Relaxed structures from a DFT study of a Si dangling bond (backed by two O and one Si) near the interface of SiO2 on Si(110)

They can include metastable forms and reference structures, such as a clean host or a free molecule. Learned potentials proposed many of the starting structures, and made any amorphous part.

A reaction's end (H7O73Si152, charge +1), relaxed in r2SCAN:
232
Lattice="10.8886 0 0 0 11.5491 0 -0.1241 0.8352 31.0585" pbc="T T T"
Si 1.531 4.101 0.535
Si 1.507 0.319 0.608
Si 7.931 2.16 0.622
Si 7.965 6.082 0.64
Si 2.873 6.051 0.677
Si 1.443 7.901 0.67
Si 2.73 9.871 0.699
Si 6.637 0.208 0.831
Si 2.913 2.202 0.763
Si 6.677 4.134 0.844
Si 8.078 9.926 0.806
Si 6.696 8.037 0.86
Si 9.51 2.201 2.427
Si 0.036 4.116 2.432
Si 9.527 6.04 2.446
Si 0.019 0.299 2.488
Si 0 7.959 2.548
Si 9.55 9.909 2.619
Si 4.077 6.042 2.695
Si 3.998 9.885 2.687
Si 5.351 0.249 2.76
Si 4.058 2.207 2.785
Si 5.404 4.119 2.778
Si 5.387 7.995 2.774
Si 8.189 2.195 4.442
Si 8.193 6.041 4.45
Si 1.299 0.281 4.5
Si 1.293 4.126 4.47
Si 1.304 7.964 4.525
Si 6.823 0.27 4.571
Si 2.64 2.205 4.612
Si 6.842 4.12 4.591
Si 2.658 6.043 4.551
Si 6.835 7.97 4.595
Si 2.64 9.897 4.573
Si 8.185 9.899 4.551
Si 10.858 0.273 6.446
Si 9.503 2.194 6.411
Si 10.852 4.124 6.419
Si 9.501 6.049 6.419
Si 5.428 0.275 6.471
Si 4.062 2.201 6.485
Si 5.436 4.121 6.48
Si 4.063 6.041 6.452
Si 5.428 7.968 6.484
Si 10.858 7.967 6.463
Si 4.061 9.897 6.462
Si 9.511 9.896 6.484
Si 8.138 2.196 8.344
Si 1.34 4.121 8.347
Si 8.133 6.049 8.347
Si 1.348 0.271 8.367
Si 6.776 0.272 8.396
Si 2.703 2.198 8.397
Si 6.78 4.121 8.402
Si 2.707 6.043 8.377
Si 1.35 7.968 8.377
Si 6.772 7.971 8.414
Si 2.709 9.895 8.394
Si 8.133 9.894 8.392
Si 4.056 2.195 10.319
Si 9.507 2.193 10.265
Si -0.026 4.124 10.272
Si 5.417 4.12 10.32
Si 4.06 6.046 10.306
Si 9.505 6.05 10.262
Si -0.016 7.97 10.302
Si 5.418 7.972 10.343
Si 4.057 9.893 10.332
Si 9.511 9.891 10.3
Si -0.022 11.816 10.289
Si 5.415 11.819 10.317
Si 2.677 2.191 12.224
Si 8.144 2.19 12.19
Si 1.331 4.128 12.204
Si 6.789 4.119 12.23
Si 2.699 6.049 12.224
Si 8.143 6.049 12.183
Si 1.335 7.971 12.243
Si 8.157 9.894 12.225
Si 1.327 11.81 12.226
Si 6.789 11.808 12.225
Si 6.787 7.981 12.267
Si 2.697 9.896 12.264
Si 4.065 2.173 14.114
Si 9.513 2.187 14.1
Si -0.029 4.114 14.129
Si 5.402 4.1 14.137
Si 9.497 6.047 14.1
Si 4.09 6.065 14.127
Si 5.425 11.818 14.144
Si -0.04 7.975 14.168
Si 5.425 7.994 14.207
Si 4.044 9.901 14.212
Si 9.494 9.897 14.164
Si -0.022 11.815 14.16
Si 8 6.027 15.913
Si 8.2 2.194 16.032
Si 1.468 4.101 15.956
Si 2.74 6.05 16.035
Si 2.78 2.157 16.062
Si 6.736 4.059 16.067
Si 1.334 7.958 16.092
Si 8.089 9.906 16.057
Si 1.334 11.849 16.093
Si 6.77 11.844 16.073
Si 6.697 7.996 16.209
Si 2.69 9.903 16.176
Si 9.378 5.723 17.732
H 9.503 7.363 17.802
Si 9.617 2.35 17.938
Si 0.225 4.183 17.886
Si 4.095 2.157 18.026
Si 5.425 4.083 18.046
Si 4.029 5.982 17.992
Si -0.044 8.178 18.015
Si 9.428 10.086 17.957
Si 5.45 11.784 18.024
Si 0 11.894 18.045
Si 5.291 7.929 18.182
Si 3.986 9.957 18.182
O 8.529 5.438 19.089
H 3.175 2.164 19.203
O 8.58 2.717 19.168
O 0.988 4.355 19.336
O 3.06 5.983 19.323
O 6.435 11.707 19.34
O 6.333 4.065 19.435
O 8.563 10.123 19.357
O 0.879 11.645 19.412
O 6.104 7.654 19.605
O 3.094 10.239 19.554
Si 7.913 4.075 19.755
Si 1.904 5.353 20.247
Si 0.251 7.935 20.341
Si 7.443 10.856 20.274
Si 1.758 10.677 20.379
O 1.009 6.581 20.807
O 0.991 9.303 20.773
H 9.778 7.921 20.896
Si 6.117 8.178 21.136
O 6.682 9.694 21.095
O 8.3 4.133 21.287
O 8.099 11.9 21.311
O 2.517 4.543 21.479
O 1.973 11.47 21.749
O 4.632 8.224 21.791
O 6.992 7.195 22.097
O 3.101 2.118 22.362
O 4.966 3.991 22.372
Si 3.372 3.701 22.543
Si 7.713 0.84 22.811
O 6.625 2.025 22.795
Si 8.745 4.605 22.754
O 9.201 6.168 22.804
Si 2.102 0.993 22.958
O 9.987 3.721 23.248
Si 8.108 7.272 23.293
O 0.724 1.695 23.429
Si 6.095 3.421 23.405
Si 4.449 8.342 23.404
O 8.424 8.867 23.444
O 9.048 1.279 23.575
O 7.382 4.383 23.618
O 7.024 11.165 23.572
O 3.211 9.291 23.766
Si 10.229 2.292 23.983
O 4.123 6.865 24.002
O 5.832 8.922 24.029
O 2.944 4.058 24.069
Si 7.238 9.714 24.205
O 2.713 11.787 24.253
O 0.793 10.108 24.594
O 5.35 3.273 24.842
O 7.836 6.849 24.848
H 0.339 9.277 24.752
Si 2.391 10.278 24.763
Si 3.903 3.802 25.364
Si 3.617 6.702 25.541
O 10.144 2.538 25.585
O 2.014 6.959 25.633
O 7.608 9.923 25.762
O 10.3 7.17 25.915
O 9.094 4.887 26.125
O 4.015 5.239 26.108
Si 8.825 6.481 26.087
H 6.719 0.716 26.291
O 3.261 2.683 26.314
O 2.855 10.021 26.296
O 4.379 7.856 26.363
Si 0.818 7.029 26.719
Si 9.473 3.441 26.752
Si 6.783 10.893 26.789
O 5.306 10.297 26.939
Si 4.077 9.286 27.065
O 8.13 2.803 27.402
O 8.147 7.042 27.436
O 1.368 1.299 27.576
Si 2.647 2.268 27.739
O 0.888 5.74 27.66
O 1.031 8.294 27.687
O 10.477 3.579 28.017
O 7.477 10.849 28.247
O 9.861 12.015 28.348
O 2.179 3.616 28.515
O 9.695 9.412 28.495
O 3.737 1.466 28.631
Si 0.801 4.456 28.616
O 3.868 8.908 28.626
O 7.371 4.952 28.705
O 5.926 2.831 28.844
Si 7.447 3.353 28.767
Si 7.417 6.55 28.785
Si 0.538 12.115 28.75
O 5.911 7.147 28.86
Si 0.369 9.171 28.855
O 1.117 10.608 28.923
Si 8.937 10.79 28.889
Si 4.763 7.998 29.631
Si 4.808 2.045 29.694
O 8.299 2.91 30.087
O 8.297 6.98 30.091
O 0.669 1.328 30.177
O 0.563 4.877 30.159
O 0.483 8.497 30.317
O 3.762 6.999 30.425
O 5.535 0.882 30.548
O 8.866 10.868 30.497
H 3.549 10.705 30.617
O 4.016 3.028 30.707
O 5.517 8.996 30.651
H 5.59 5.033 30.774

A reaction's end (H7O73Si152, charge +1), relaxed in r2SCAN:
232
Lattice="10.8886 0 0 0 11.5491 0 -0.1241 0.8352 31.0585" pbc="T T T"
Si 1.532 4.099 0.533
Si 1.506 0.315 0.608
Si 7.93 2.155 0.621
Si 7.965 6.078 0.639
Si 2.873 6.047 0.68
Si 1.443 7.897 0.674
Si 2.729 9.867 0.699
Si 6.636 0.204 0.831
Si 2.912 2.198 0.76
Si 6.677 4.13 0.844
Si 8.077 9.923 0.808
Si 6.697 8.033 0.86
Si 9.509 2.197 2.426
Si 0.036 4.112 2.429
Si 9.527 6.037 2.446
Si 0.019 0.296 2.488
Si 0 7.956 2.55
Si 9.55 9.906 2.62
Si 4.079 6.039 2.696
Si 3.998 9.882 2.687
Si 5.351 0.246 2.759
Si 4.057 2.204 2.783
Si 5.405 4.116 2.778
Si 5.388 7.992 2.774
Si 8.19 2.192 4.441
Si 8.193 6.038 4.45
Si 1.299 0.279 4.5
Si 1.293 4.123 4.468
Si 1.304 7.961 4.527
Si 6.823 0.268 4.57
Si 2.64 2.203 4.611
Si 6.842 4.117 4.59
Si 2.658 6.04 4.551
Si 6.835 7.967 4.595
Si 2.64 9.894 4.573
Si 8.186 9.897 4.551
Si 10.858 0.271 6.447
Si 9.503 2.192 6.41
Si 10.852 4.122 6.417
Si 9.501 6.046 6.42
Si 5.428 0.273 6.47
Si 4.062 2.2 6.483
Si 5.437 4.119 6.48
Si 4.064 6.038 6.45
Si 5.428 7.966 6.483
Si 10.858 7.964 6.464
Si 4.061 9.895 6.461
Si 9.511 9.894 6.484
Si 8.138 2.194 8.343
Si 1.341 4.12 8.344
Si 8.133 6.048 8.349
Si 1.35 0.269 8.367
Si 6.776 0.27 8.394
Si 2.704 2.197 8.395
Si 6.78 4.119 8.402
Si 2.708 6.041 8.374
Si 1.351 7.966 8.377
Si 6.772 7.969 8.413
Si 2.71 9.892 8.394
Si 8.133 9.893 8.392
Si 4.056 2.195 10.318
Si 9.509 2.191 10.262
Si -0.028 4.124 10.266
Si 5.418 4.119 10.321
Si 4.06 6.045 10.304
Si 9.504 6.05 10.265
Si -0.015 7.968 10.302
Si 5.42 7.97 10.343
Si 4.058 9.892 10.332
Si 9.514 9.89 10.298
Si -0.018 11.815 10.29
Si 5.416 11.817 10.315
Si 2.674 2.199 12.22
Si 8.147 2.188 12.186
Si 1.326 4.13 12.197
Si 6.795 4.117 12.227
Si 2.696 6.048 12.219
Si 8.147 6.047 12.192
Si 1.334 7.974 12.245
Si 8.16 9.89 12.222
Si 1.331 11.812 12.229
Si 6.792 11.807 12.222
Si 6.79 7.977 12.267
Si 2.699 9.894 12.264
Si 4.066 2.185 14.106
Si 9.513 2.19 14.097
Si -0.027 4.115 14.125
Si 5.425 4.102 14.142
Si 9.496 6.046 14.114
Si 4.1 6.053 14.11
Si 5.404 11.826 14.123
Si -0.034 7.964 14.177
Si 5.426 7.984 14.204
Si 4.045 9.895 14.212
Si 9.499 9.895 14.162
Si -0.024 11.817 14.161
Si 8.197 2.205 16.028
Si 1.465 4.087 15.952
Si 2.758 6.026 16.015
Si 8.075 6.05 15.985
Si 7.993 9.934 15.985
Si 2.784 2.157 16.056
Si 6.766 4.101 16.076
Si 1.362 7.938 16.087
Si 1.347 11.834 16.086
Si 6.724 11.894 16.061
Si 6.691 7.975 16.211
Si 2.696 9.889 16.179
Si 9.503 5.814 17.792
H 9.72 8.705 17.757
Si 9.618 2.307 17.933
Si 0.208 4.118 17.871
Si 9.245 10.253 17.902
Si 4.088 2.189 18.025
Si 5.445 4.104 18.047
Si 4.019 5.981 17.99
Si 0.004 7.678 18.006
Si 5.418 11.809 18.028
Si 0.021 11.856 18.042
Si 5.282 7.929 18.183
Si 3.988 9.959 18.182
O 8.598 5.465 19.125
H 3.163 2.198 19.198
O 8.593 2.723 19.155
O 0.986 4.301 19.327
O 3.013 5.978 19.295
O 8.491 10.189 19.334
O 6.372 4.101 19.418
O 0.862 11.581 19.416
O 6.374 11.745 19.37
O 6.099 7.662 19.605
O 3.118 10.247 19.566
Si 7.956 4.102 19.74
Si 1.886 5.308 20.236
Si 0.271 7.893 20.337
Si 7.378 10.892 20.299
Si 1.768 10.64 20.386
O 0.992 6.525 20.832
O 1.026 9.251 20.762
H 9.787 7.94 20.866
Si 6.107 8.174 21.138
O 6.658 9.7 21.104
O 8.306 4.106 21.287
O 8.069 11.914 21.327
O 2.533 4.506 21.456
O 4.623 8.211 21.794
O 1.956 11.447 21.753
O 6.991 7.197 22.093
O 3.108 2.091 22.362
O 4.969 3.976 22.375
Si 3.377 3.676 22.537
Si 8.747 4.598 22.746
Si 7.708 0.84 22.838
O 6.617 2.018 22.837
O 9.2 6.163 22.793
Si 2.098 0.976 22.958
O 9.988 3.719 23.255
Si 8.11 7.265 23.288
O 0.724 1.69 23.426
Si 6.095 3.426 23.419
Si 4.446 8.33 23.408
O 8.423 8.86 23.444
O 9.053 1.272 23.584
O 7.385 4.387 23.615
O 7.027 11.155 23.589
O 3.208 9.28 23.772
Si 10.233 2.29 23.987
O 4.121 6.854 24.007
O 5.831 8.912 24.03
O 2.941 4.041 24.059
Si 7.238 9.699 24.213
O 2.701 11.771 24.256
O 0.786 10.087 24.599
O 7.837 6.841 24.843
H 0.336 9.254 24.756
Si 2.384 10.262 24.768
O 5.35 3.293 24.856
Si 3.891 3.799 25.365
Si 3.606 6.699 25.544
O 10.152 2.535 25.589
O 2.005 6.971 25.627
O 7.605 9.902 25.771
O 10.294 7.169 25.917
O 9.094 4.882 26.127
O 3.984 5.234 26.115
Si 8.821 6.476 26.085
O 3.254 2.672 26.31
O 2.849 10.012 26.301
H 6.725 12.251 26.288
O 4.374 7.849 26.366
Si 0.813 7.026 26.718
Si 9.475 3.438 26.754
Si 6.782 10.88 26.792
O 5.302 10.291 26.941
Si 4.073 9.279 27.069
O 8.131 2.797 27.401
O 8.14 7.036 27.432
O 1.366 1.29 27.578
O 0.892 5.729 27.648
Si 2.645 2.26 27.738
O 1.026 8.284 27.695
O 10.475 3.576 28.021
O 7.473 10.84 28.252
O 9.858 12.008 28.348
O 2.179 3.608 28.514
O 9.691 9.404 28.5
O 3.737 1.46 28.628
Si 0.803 4.452 28.613
O 3.865 8.903 28.63
O 7.369 4.946 28.704
O 5.926 2.824 28.842
Si 7.446 3.348 28.766
Si 7.414 6.545 28.784
Si 0.535 12.108 28.752
O 5.908 7.141 28.861
Si 0.364 9.164 28.861
O 1.113 10.601 28.927
Si 8.934 10.783 28.892
Si 4.763 7.993 29.633
Si 4.807 2.039 29.692
O 8.298 2.906 30.086
O 8.296 6.974 30.089
O 0.666 1.323 30.177
O 0.568 4.88 30.154
O 0.478 8.492 30.323
O 3.762 6.994 30.428
O 5.534 0.877 30.548
O 8.866 10.866 30.499
H 3.548 10.7 30.617
O 4.015 3.022 30.704
O 5.518 8.992 30.652
H 5.59 5.029 30.774

A reaction's end (H7O73Si152, charge +1), relaxed in HSE06:
232
Lattice="10.8886 0 0 0 11.5491 0 -0.1241 0.8352 31.0585" pbc="T T T"
Si 1.533 4.097 0.55
Si 1.514 0.316 0.64
Si 7.932 2.165 0.652
Si 2.873 6.05 0.691
Si 7.962 6.084 0.657
Si 1.445 7.901 0.692
Si 2.733 9.868 0.733
Si 2.915 2.202 0.789
Si 8.065 9.93 0.821
Si 6.631 0.217 0.855
Si 6.678 4.136 0.871
Si 6.689 8.036 0.876
Si 9.511 2.202 2.45
Si 0.033 4.117 2.444
Si 0.016 0.299 2.507
Si 9.525 6.041 2.461
Si -0.003 7.959 2.562
Si 9.548 9.91 2.627
Si 4.077 6.042 2.709
Si 4 9.885 2.715
Si 5.349 0.251 2.783
Si 4.062 2.209 2.806
Si 5.405 4.122 2.8
Si 5.384 7.994 2.791
Si 1.298 0.282 4.513
Si 8.19 2.196 4.458
Si 1.291 4.128 4.479
Si 8.193 6.042 4.461
Si 1.303 7.964 4.536
Si 6.826 0.271 4.585
Si 2.637 2.207 4.624
Si 6.844 4.122 4.607
Si 2.655 6.044 4.561
Si 6.836 7.97 4.606
Si 2.637 9.898 4.592
Si 8.186 9.899 4.559
Si 9.504 2.196 6.42
Si 10.851 4.126 6.425
Si 9.502 6.05 6.425
Si 5.427 0.276 6.479
Si 10.856 0.274 6.455
Si 4.063 2.203 6.49
Si 5.434 4.122 6.489
Si 4.063 6.042 6.457
Si 5.427 7.969 6.491
Si 10.857 7.968 6.47
Si 4.062 9.898 6.472
Si 9.511 9.896 6.489
Si 8.136 2.198 8.347
Si 1.342 4.123 8.348
Si 8.132 6.05 8.347
Si 1.349 0.272 8.369
Si 6.777 0.273 8.399
Si 2.703 2.199 8.398
Si 6.78 4.122 8.404
Si 2.707 6.045 8.378
Si 1.352 7.97 8.379
Si 6.773 7.972 8.416
Si 2.71 9.896 8.399
Si 8.132 9.895 8.393
Si 4.057 2.196 10.315
Si 9.509 2.195 10.262
Si -0.026 4.125 10.268
Si 5.416 4.121 10.317
Si 4.062 6.048 10.304
Si 9.507 6.052 10.256
Si -0.016 7.972 10.298
Si 5.419 7.973 10.342
Si 4.06 9.895 10.331
Si 9.512 9.893 10.296
Si -0.022 11.817 10.286
Si 5.416 11.82 10.315
Si 2.675 2.191 12.214
Si 8.144 2.192 12.182
Si 1.333 4.13 12.195
Si 6.791 4.121 12.22
Si 2.699 6.051 12.217
Si 8.143 6.051 12.173
Si 1.338 7.973 12.233
Si 8.158 9.895 12.217
Si 1.329 11.81 12.217
Si 6.791 11.809 12.219
Si 6.79 7.982 12.262
Si 2.698 9.897 12.257
Si 4.068 2.174 14.097
Si 9.518 2.188 14.084
Si -0.028 4.116 14.116
Si 5.401 4.102 14.119
Si 9.5 6.049 14.084
Si 4.093 6.069 14.115
Si -0.021 11.816 14.145
Si 5.426 11.819 14.133
Si -0.038 7.977 14.152
Si 5.427 7.996 14.198
Si 4.045 9.902 14.202
Si 9.497 9.897 14.152
Si 1.478 4.102 15.933
Si 7.998 6.031 15.889
Si 2.787 2.158 16.042
Si 8.204 2.195 16.012
Si 6.744 4.059 16.036
Si 2.744 6.053 16.021
Si 8.089 9.906 16.042
Si 1.333 7.958 16.073
Si 6.775 11.845 16.055
Si 1.34 11.851 16.071
Si 6.697 7.998 16.199
Si 2.688 9.904 16.16
Si 9.385 5.724 17.7
H 9.491 7.368 17.766
Si 9.626 2.357 17.911
Si 0.235 4.187 17.86
Si 9.43 10.093 17.939
Si 4.108 2.16 17.998
Si 5.439 4.082 18.011
Si 4.038 5.975 17.973
Si -0.054 8.174 17.99
Si 5.454 11.783 18.003
Si 0.005 11.899 18.017
Si 5.284 7.931 18.174
Si 3.982 9.963 18.165
O 8.601 2.723 19.145
O 8.544 5.435 19.057
H 3.192 2.174 19.176
O 0.988 4.364 19.311
O 3.085 5.944 19.31
O 8.573 10.145 19.34
O 6.43 11.696 19.321
O 6.352 4.063 19.392
O 0.883 11.657 19.382
O 3.095 10.26 19.533
O 6.087 7.66 19.599
Si 7.927 4.077 19.724
Si 1.91 5.347 20.227
Si 0.255 7.933 20.312
Si 7.444 10.86 20.257
Si 1.753 10.687 20.352
O 0.99 9.307 20.719
O 1.032 6.592 20.768
H 9.791 7.912 20.882
Si 6.122 8.18 21.13
O 6.697 9.688 21.073
O 8.301 4.14 21.256
O 8.081 11.906 21.301
O 2.493 4.539 21.472
O 1.939 11.464 21.734
O 4.644 8.232 21.795
O 6.998 7.201 22.09
O 3.05 2.112 22.341
O 4.936 3.96 22.355
Si 3.342 3.687 22.531
Si 8.722 4.598 22.732
Si 7.694 0.828 22.804
O 6.608 2.012 22.795
O 9.188 6.155 22.796
Si 2.063 0.984 22.944
O 9.946 3.701 23.242
Si 8.106 7.265 23.293
O 0.686 1.68 23.424
Si 6.07 3.41 23.387
Si 4.457 8.345 23.405
O 8.427 8.857 23.446
O 7.007 11.145 23.55
O 9.021 1.261 23.581
O 7.348 4.386 23.575
O 3.237 9.313 23.763
Si 10.196 2.281 23.983
O 4.099 6.877 24
O 5.846 8.898 24.036
O 2.93 4.041 24.059
Si 7.242 9.705 24.2
O 2.686 11.79 24.238
O 0.81 10.078 24.602
O 5.335 3.272 24.827
O 7.848 6.84 24.849
H 0.375 9.24 24.755
Si 2.403 10.28 24.761
Si 3.891 3.797 25.353
Si 3.604 6.703 25.539
O 10.116 2.536 25.583
O 2.003 6.959 25.65
O 7.618 9.937 25.747
O 10.296 7.154 25.943
O 9.076 4.88 26.137
O 4.004 5.237 26.087
Si 8.819 6.474 26.099
H 6.701 0.716 26.281
O 3.258 2.686 26.315
O 2.884 10.031 26.289
O 4.37 7.848 26.365
Si 0.815 7.032 26.742
Si 9.47 3.441 26.762
Si 6.793 10.895 26.781
O 5.33 10.274 26.95
Si 4.091 9.28 27.066
O 8.14 2.805 27.438
O 8.134 7.033 27.444
O 1.388 1.298 27.608
Si 2.659 2.276 27.747
O 0.899 5.758 27.697
O 1.022 8.305 27.698
O 10.494 3.591 28.005
O 7.503 10.867 28.228
O 9.883 12.018 28.38
O 2.189 3.624 28.512
O 9.703 9.421 28.528
O 3.761 1.49 28.633
Si 0.811 4.458 28.625
O 3.881 8.903 28.627
O 7.38 4.954 28.732
Si 7.46 3.359 28.802
Si 7.415 6.55 28.802
Si 0.558 12.112 28.779
O 5.941 2.841 28.885
O 5.908 7.137 28.878
Si 0.375 9.176 28.876
O 1.13 10.606 28.946
Si 8.944 10.8 28.903
Si 4.763 7.995 29.642
Si 4.812 2.059 29.716
O 8.309 2.926 30.123
O 8.288 6.982 30.109
O 0.69 1.317 30.206
O 0.575 4.857 30.172
O 0.496 8.503 30.335
O 3.756 7.008 30.439
O 8.834 10.878 30.505
O 5.528 0.896 30.577
O 4.006 3.03 30.725
O 5.518 8.986 30.665
H 3.554 10.703 30.653
H 5.589 5.029 30.803
